Crystal record: LaPtN (P42/mmc)

This crystal was derived from LaNiN (P42/mmc; itself a constructed crystal) by replacing Ni by Pt.

How was it computed?
Our DFT code relaxed the cell in r2SCAN, with our DFT code's soft PAW datasets, plane waves to 500 eV, Gaussian smearing of 0.1 eV. A copy was also relaxed with PBEsol (our DFT code).

Computing times, on virtual CPUs of a shared AMD EPYC server
Method | k-points | One run
r2SCAN (our DFT code) | 10×10×5 | 40 s on 1 CPU
PBEsol (our DFT code) | 10×10×5 | 23 s on 1 CPU
rSCAN (VASP) | 10×10×5 | not given
HSE06 (our DFT code) | 8×8×4 | 45 s on 4 CPUs
One run is the wall time to compute the 6-atom cell from scratch, at fixed geometry with those k-points, plus any analysis of its bands, orbitals and charges, which differs between methods.

A machine-learned potential finds that this structure, once disturbed, distorts and gains at least 26 meV per atom. The plasma energy is the unscreened one, from the bands' slopes on the Fermi surface, which was sampled on a fine grid of its own, and not on the k-mesh. It is not the plasmon's energy, which is shifted by transitions between bands. Among metals that have been measured, Drude fits to optical data mostly come within 10% of such values for simple and noble metals. They are up to about 40% lower for transition metals and their compounds, and lower still for strongly correlated ones. The mean over directions is a root mean square. Spin-orbit coupling can matter with Pt: in tests on metals with 5d elements, it lowered the plasma energy by 5% typically and 17% at most. The product ρλ of resistivity and mean free path follows from the Fermi surface alone, which was sampled on a fine grid of its own, and not on the k-mesh. It assumes one mean free path λ for all electrons, and gives neither ρ nor λ by itself. The smaller it is, the less resistivity a thin film's or wire's surfaces add. As a guide to real films it is rough: among metals that have been measured, fits to resistivity against thickness match it for some, and are larger for most, at times tenfold. The mean over directions is a harmonic one, and can be far from the value in any one direction: here the values in the basal plane and along c differ by a factor of up to 1.7. Spin-orbit coupling can matter with Pt: in tests on W and Pt, it raised ρλ by 10 to 25%.

What does the calculation predict?
Method | Formation energy (eV/atom) | Volume per atom (Å³) | Drude plasma energy (mean over directions), in eV | Resistivity times mean free path, ρλ (mean over directions), in 10⁻¹⁶ Ω m²
r2SCAN | −1.044 | 18.40 | 1.84 | 45.1
PBEsol | −0.953 | 17.83 | 2.13 | 33.6

It has no band gap in r2SCAN. It has none in HSE06 either.

What is known of its stability?
At 0 K, PBEsol finds it unstable, with imaginary vibration at the zone centre (down to 244i cm⁻¹).

Where are the atoms?
The crystal is tetragonal (P42/mmc). Its primitive cell in POSCAR format:
LaPtN
1.0
3.9424 0 0
0 3.9424 0
0 0 7.104
N Pt La
2 2 2
Direct
0 0.5 0
0.5 0 0.5
0.5 0.5 0
0.5 0.5 0.5
0 0 0.25
0 0 0.75